Relaxed crystal structures

Nb2IrTe6 (P-31m), relaxed in r2SCAN+rVV10:
{"group": "P-31m", "cell": {"a": 6.429, "c": 6.973}, "sites": [["Ir", "1a", 0, 0, 0], ["Nb", "2c", "1/3", "2/3", 0], ["Te", "6k", 0.3219, 0, 0.2509]]}

Nb2IrTe6 (P-31m), no spin, relaxed in r2SCAN+rVV10:
{"group": "P-31m", "cell": {"a": 6.406, "c": 6.948}, "sites": [["Ir", "1a", 0, 0, 0], ["Nb", "2c", "1/3", "2/3", 0], ["Te", "6k", 0.3233, 0, 0.2524]]}
